Relaxed crystal structures

PdNb2S4 (Pbam), relaxed in r2SCAN+rVV10:
{"group": "Pbam", "cell": {"a": 6.121, "b": 7.668, "c": 6.427}, "sites": [["Pd", "2c", 0, 0.5, 0], ["Nb", "4g", 0.8926, 0.1556, 0], ["S", "8i", 0.2279, 0.1052, 0.236]]}

PdNbS2 (Pmna), relaxed in r2SCAN+rVV10:
{"group": "Pmna", "cell": {"a": 8.322, "b": 6.05, "c": 6.022}, "sites": [["Nb", "4e", 0.3141, 0, 0], ["Pd", "4h", 0, 0.1893, 0.1065], ["S", "4g", 0.25, 0.3135, 0.25], ["S", "4h", 0, 0.7816, 0.2868]]}

PdNb2S5 (Cmcm), relaxed in r2SCAN+rVV10:
{"group": "Cmcm", "cell": {"a": 3.473, "b": 12.362, "c": 15.385}, "sites": [["Nb", "8f", 0, 0.2115, 0.1079], ["Pd", "4c", 0, 0.6735, 0.25], ["S", "8f", 0, 0.5719, 0.119], ["S", "8f", 0, 0.1592, 0.9458], ["S", "4c", 0, 0.3075, 0.25]]}

NbS2 (P-6m2), relaxed in r2SCAN+rVV10:
{"group": "P-6m2", "cell": {"a": 3.342, "c": 6.634}, "sites": [["Nb", "1a", 0, 0, 0], ["S", "2h", "1/3", "2/3", 0.235]]}

PdS (P4/mmm), relaxed in r2SCAN+rVV10:
{"group": "P4/mmm", "cell": {"a": 3.841, "c": 6.397}, "sites": [["Pd", "2f", 0, 0.5, 0], ["S", "2g", 0, 0, 0.2283]]}
